Relaxed structures: LiCuAl2Se4

In LiCuAl2Se4, one Li atom in 8 was replaced by Zn or Pb. All runs used one cell of 64 atoms, in which the atoms and the lattice relaxed.

LiCuAl2Se4 (I-4), relaxed in PBEsol (our DFT code):
{"group": "I-4", "cell": {"a": 5.656, "c": 10.962}, "sites": [["Al", "2b", 0, 0, 0.5], ["Al", "2c", 0, 0.5, 0.25], ["Cu", "2d", 0, 0.5, 0.75], ["Li", "2a", 0, 0, 0], ["Se", "8g", 0.2434, 0.2439, 0.3723]]}

LiCuAl2Se4 (I-4), relaxed in SG4 (VASP):
{"group": "I-4", "cell": {"a": 5.658, "c": 10.929}, "sites": [["Al", "2b", 0, 0, 0.5], ["Al", "2c", 0, 0.5, 0.25], ["Cu", "2d", 0, 0.5, 0.75], ["Li", "2a", 0, 0, 0], ["Se", "8g", 0.2429, 0.2441, 0.3724]]}

LiCuAl2Se4 (I-4), relaxed in r2SCAN+SOC (our DFT code):
{"group": "I-4", "cell": {"a": 5.695, "c": 10.978}, "sites": [["Al", "2b", 0, 0, 0.5], ["Al", "2c", 0, 0.5, 0.25], ["Cu", "2d", 0, 0.5, 0.75], ["Li", "2a", 0, 0, 0], ["Se", "8g", 0.2388, 0.2446, 0.3726]]}

Zn substituting for Li in LiCuAl2Se4 (I-4), 1 in 8, relaxed in r2SCAN (our DFT code):
{"group": "I-4", "cell": {"a": 11.368, "c": 22.031}, "sites": [["Al", "2c", 0, 0.5, 0.25], ["Al", "2d", 0, 0.5, 0.75], ["Al", "4e", 0, 0, 0.251], ["Al", "8g", 0.0006, 0.2502, 0.6249], ["Al", "8g", 0.0028, 0.7501, 0.1264], ["Al", "8g", 0.2497, 0.2499, 0.4983], ["Cu", "8g", 0.0005, 0.7499, 0.375], ["Cu", "8g", 0.0015, 0.2511, 0.8744], ["Li", "2b", 0, 0, 0.5], ["Li", "4f", 0, 0.5, 0.0004], ["Li", "8g", 0.249, 0.7506, 0.7499], ["Se", "8g", 0.1197, 0.3768, 0.1862], ["Se", "8g", 0.1198, 0.8777, 0.6857], ["Se", "8g", 0.1202, 0.3778, 0.6863], ["Se", "8g", 0.1206, 0.8785, 0.1872], ["Se", "8g", 0.1263, 0.1276, 0.0634], ["Se", "8g", 0.1271, 0.6302, 0.0641], ["Se", "8g", 0.1271, 0.6295, 0.5636], ["Se", "8g", 0.1295, 0.1318, 0.5634], ["Zn", "2a", 0, 0, 0]]}

Zn substituting for Li in LiCuAl2Se4 (I-4), 1 in 8, relaxed in PBEsol (our DFT code):
{"group": "I-4", "cell": {"a": 11.293, "c": 21.992}, "sites": [["Al", "2c", 0, 0.5, 0.25], ["Al", "2d", 0, 0.5, 0.75], ["Al", "4e", 0, 0, 0.2511], ["Al", "8g", 0.0008, 0.2501, 0.625], ["Al", "8g", 0.0029, 0.7501, 0.1264], ["Al", "8g", 0.2498, 0.2498, 0.4982], ["Cu", "8g", 0.0005, 0.7499, 0.375], ["Cu", "8g", 0.0014, 0.251, 0.8745], ["Li", "2b", 0, 0, 0.5], ["Li", "4f", 0, 0.5, 0.0004], ["Li", "8g", 0.249, 0.7508, 0.7499], ["Se", "8g", 0.1211, 0.1229, 0.8129], ["Se", "8g", 0.1219, 0.6225, 0.8138], ["Se", "8g", 0.1219, 0.1221, 0.3145], ["Se", "8g", 0.1219, 0.3773, 0.186], ["Se", "8g", 0.1257, 0.8729, 0.9363], ["Se", "8g", 0.1272, 0.3728, 0.9361], ["Se", "8g", 0.1274, 0.6279, 0.0643], ["Se", "8g", 0.1296, 0.87, 0.4365], ["Zn", "2a", 0, 0, 0]]}

Zn substituting for Li in LiCuAl2Se4 (I-4), 1 in 8, relaxed in SG4 (VASP):
{"group": "I-4", "cell": {"a": 11.293, "c": 21.927}, "sites": [["Al", "2c", 0, 0.5, 0.25], ["Al", "2d", 0, 0.5, 0.75], ["Al", "4e", 0, 0, 0.2512], ["Al", "8g", 0.0007, 0.2501, 0.6249], ["Al", "8g", 0.003, 0.7502, 0.1264], ["Al", "8g", 0.2499, 0.75, 0.5018], ["Cu", "8g", 0.0005, 0.7498, 0.3751], ["Cu", "8g", 0.0014, 0.251, 0.8745], ["Li", "2b", 0, 0, 0.5], ["Li", "4f", 0, 0.5, 0.0004], ["Li", "8g", 0.2491, 0.7508, 0.7499], ["Se", "8g", 0.1211, 0.1227, 0.8128], ["Se", "8g", 0.1218, 0.3771, 0.1861], ["Se", "8g", 0.122, 0.8779, 0.6855], ["Se", "8g", 0.1221, 0.6223, 0.8138], ["Se", "8g", 0.126, 0.8729, 0.9362], ["Se", "8g", 0.127, 0.6273, 0.5638], ["Se", "8g", 0.1272, 0.6281, 0.0642], ["Se", "8g", 0.1298, 0.8701, 0.4365], ["Zn", "2a", 0, 0, 0]]}

Zn substituting for Li in LiCuAl2Se4 (I-4), 1 in 8, relaxed in r2SCAN+SOC (our DFT code):
{"group": "I-4", "cell": {"a": 11.368, "c": 22.032}, "sites": [["Al", "2c", 0, 0.5, 0.25], ["Al", "2d", 0, 0.5, 0.75], ["Al", "4e", 0, 0, 0.251], ["Al", "8g", 0.0006, 0.2502, 0.6249], ["Al", "8g", 0.0028, 0.7501, 0.1264], ["Al", "8g", 0.2497, 0.2499, 0.4983], ["Cu", "8g", 0.0005, 0.7499, 0.375], ["Cu", "8g", 0.0014, 0.2511, 0.8744], ["Li", "2b", 0, 0, 0.5], ["Li", "4f", 0, 0.5, 0.0004], ["Li", "8g", 0.249, 0.7506, 0.7499], ["Se", "8g", 0.1197, 0.3769, 0.1862], ["Se", "8g", 0.1198, 0.8777, 0.6857], ["Se", "8g", 0.1203, 0.3778, 0.6863], ["Se", "8g", 0.1206, 0.8786, 0.1872], ["Se", "8g", 0.1263, 0.1276, 0.0634], ["Se", "8g", 0.1271, 0.6302, 0.0641], ["Se", "8g", 0.1271, 0.6294, 0.5636], ["Se", "8g", 0.1295, 0.1318, 0.5634], ["Zn", "2a", 0, 0, 0]]}

Zn substituting for Li in LiCuAl2Se4 (I-4), 1 in 8, relaxed in HSE06 (our DFT code):
{"group": "I-4", "cell": {"a": 11.427, "c": 22.012}, "sites": [["Al", "2c", 0, 0.5, 0.25], ["Al", "2d", 0, 0.5, 0.75], ["Al", "4e", 0, 0, 0.2511], ["Al", "8g", 0.0006, 0.2502, 0.6249], ["Al", "8g", 0.0029, 0.7501, 0.1264], ["Al", "8g", 0.2497, 0.2499, 0.4983], ["Cu", "8g", 0.0006, 0.7499, 0.375], ["Cu", "8g", 0.0018, 0.2517, 0.8741], ["Li", "2b", 0, 0, 0.5], ["Li", "4f", 0, 0.5, 0.0005], ["Li", "8g", 0.2489, 0.7506, 0.7499], ["Se", "8g", 0.1184, 0.3761, 0.1865], ["Se", "8g", 0.1186, 0.877, 0.6859], ["Se", "8g", 0.1189, 0.377, 0.6866], ["Se", "8g", 0.1194, 0.8779, 0.1876], ["Se", "8g", 0.1258, 0.129, 0.0633], ["Se", "8g", 0.1264, 0.6307, 0.5633], ["Se", "8g", 0.1264, 0.6315, 0.0638], ["Se", "8g", 0.1288, 0.1331, 0.5631], ["Zn", "2a", 0, 0, 0]]}

Pb substituting for Li in LiCuAl2Se4 (I-4), 1 in 8, relaxed in r2SCAN (our DFT code):
{"group": "I-4", "cell": {"a": 11.511, "c": 21.936}, "sites": [["Al", "2c", 0, 0.5, 0.25], ["Al", "2d", 0, 0.5, 0.75], ["Al", "4e", 0, 0, 0.2492], ["Al", "8g", 0.0005, 0.7434, 0.1268], ["Al", "8g", 0.0006, 0.7516, 0.626], ["Al", "8g", 0.242, 0.2422, 0.4997], ["Cu", "8g", 0.002, 0.248, 0.3746], ["Cu", "8g", 0.0056, 0.2555, 0.8729], ["Li", "2b", 0, 0, 0.5], ["Li", "4f", 0, 0.5, 0.5007], ["Li", "8g", 0.2489, 0.7511, 0.2504], ["Pb", "2a", 0, 0, 0], ["Se", "8g", 0.1171, 0.3775, 0.6868], ["Se", "8g", 0.1175, 0.8773, 0.1851], ["Se", "8g", 0.1182, 0.6206, 0.3131], ["Se", "8g", 0.1192, 0.8775, 0.6879], ["Se", "8g", 0.1223, 0.1254, 0.5647], ["Se", "8g", 0.1268, 0.6335, 0.5637], ["Se", "8g", 0.1285, 0.6298, 0.0633], ["Se", "8g", 0.1477, 0.1489, 0.0728]]}

Pb substituting for Li in LiCuAl2Se4 (I-4), 1 in 8, relaxed in PBEsol (our DFT code):
{"group": "I-4", "cell": {"a": 11.405, "c": 21.97}, "sites": [["Al", "2c", 0, 0.5, 0.25], ["Al", "2d", 0, 0.5, 0.75], ["Al", "4e", 0, 0, 0.2499], ["Al", "8g", 0.0002, 0.751, 0.6258], ["Al", "8g", 0.001, 0.7429, 0.1276], ["Al", "8g", 0.2429, 0.757, 0.5003], ["Cu", "8g", 0.0023, 0.2479, 0.3749], ["Cu", "8g", 0.0068, 0.2556, 0.8723], ["Li", "2b", 0, 0, 0.5], ["Li", "4f", 0, 0.5, 0.5003], ["Li", "8g", 0.2493, 0.2494, 0.7494], ["Pb", "2a", 0, 0, 0], ["Se", "8g", 0.1173, 0.6236, 0.3132], ["Se", "8g", 0.1198, 0.3782, 0.6867], ["Se", "8g", 0.1199, 0.8772, 0.1858], ["Se", "8g", 0.1216, 0.8774, 0.6873], ["Se", "8g", 0.1235, 0.1237, 0.5648], ["Se", "8g", 0.1271, 0.6304, 0.5636], ["Se", "8g", 0.1277, 0.3712, 0.4365], ["Se", "8g", 0.1459, 0.8521, 0.926]]}

Pb substituting for Li in LiCuAl2Se4 (I-4), 1 in 8, relaxed in SG4 (VASP):
{"group": "I-4", "cell": {"a": 11.406, "c": 21.894}, "sites": [["Al", "2c", 0, 0.5, 0.25], ["Al", "2d", 0, 0.5, 0.75], ["Al", "4e", 0, 0, 0.25], ["Al", "8g", 0.0002, 0.751, 0.6258], ["Al", "8g", 0.001, 0.7429, 0.1276], ["Al", "8g", 0.243, 0.757, 0.5003], ["Cu", "8g", 0.0025, 0.2479, 0.375], ["Cu", "8g", 0.0073, 0.2558, 0.8723], ["Li", "2b", 0, 0, 0.5], ["Li", "4f", 0, 0.5, 0.5002], ["Li", "8g", 0.2493, 0.2493, 0.7493], ["Pb", "2a", 0, 0, 0], ["Se", "8g", 0.1173, 0.6235, 0.3132], ["Se", "8g", 0.1196, 0.378, 0.6867], ["Se", "8g", 0.1196, 0.8771, 0.1859], ["Se", "8g", 0.1215, 0.8772, 0.6874], ["Se", "8g", 0.1233, 0.1239, 0.5647], ["Se", "8g", 0.1268, 0.6306, 0.5634], ["Se", "8g", 0.128, 0.3715, 0.4367], ["Se", "8g", 0.1461, 0.852, 0.9258]]}

Pb substituting for Li in LiCuAl2Se4 (I-4), 1 in 8, relaxed in r2SCAN+SOC (our DFT code):
{"group": "I-4", "cell": {"a": 11.523, "c": 21.921}, "sites": [["Al", "2c", 0, 0.5, 0.25], ["Al", "2d", 0, 0.5, 0.75], ["Al", "4e", 0, 0, 0.2489], ["Al", "8g", 0.0001, 0.2562, 0.1265], ["Al", "8g", 0.0009, 0.752, 0.6261], ["Al", "8g", 0.2419, 0.242, 0.5001], ["Cu", "8g", 0.0021, 0.2481, 0.3745], ["Cu", "8g", 0.0055, 0.2557, 0.8728], ["Li", "2b", 0, 0, 0.5], ["Li", "4f", 0, 0.5, 0.5007], ["Li", "8g", 0.2485, 0.7511, 0.2506], ["Pb", "2a", 0, 0, 0], ["Se", "8g", 0.1166, 0.3773, 0.6868], ["Se", "8g", 0.1173, 0.8771, 0.1849], ["Se", "8g", 0.118, 0.6203, 0.3132], ["Se", "8g", 0.1193, 0.8776, 0.6882], ["Se", "8g", 0.1217, 0.1249, 0.5648], ["Se", "8g", 0.127, 0.6339, 0.5637], ["Se", "8g", 0.1287, 0.6302, 0.0632], ["Se", "8g", 0.1494, 0.1499, 0.0736]]}

Pb substituting for Li in LiCuAl2Se4 (I-4), 1 in 8, relaxed in HSE06 (our DFT code):
{"group": "I-4", "cell": {"a": 11.572, "c": 21.912}, "sites": [["Al", "2c", 0, 0.5, 0.25], ["Al", "2d", 0, 0.5, 0.75], ["Al", "4e", 0, 0, 0.2492], ["Al", "8g", 0.0006, 0.7517, 0.626], ["Al", "8g", 0.0006, 0.7435, 0.1268], ["Al", "8g", 0.2418, 0.242, 0.4997], ["Cu", "8g", 0.0019, 0.2482, 0.3746], ["Cu", "8g", 0.0059, 0.2559, 0.8726], ["Li", "2b", 0, 0, 0.5], ["Li", "4f", 0, 0.5, 0.5007], ["Li", "8g", 0.249, 0.7509, 0.2505], ["Pb", "2a", 0, 0, 0], ["Se", "8g", 0.116, 0.3767, 0.6871], ["Se", "8g", 0.1162, 0.8765, 0.1855], ["Se", "8g", 0.118, 0.8768, 0.6882], ["Se", "8g", 0.119, 0.6192, 0.3128], ["Se", "8g", 0.1215, 0.1266, 0.5644], ["Se", "8g", 0.1261, 0.6348, 0.5634], ["Se", "8g", 0.1277, 0.6311, 0.0629], ["Se", "8g", 0.1467, 0.1498, 0.0724]]}
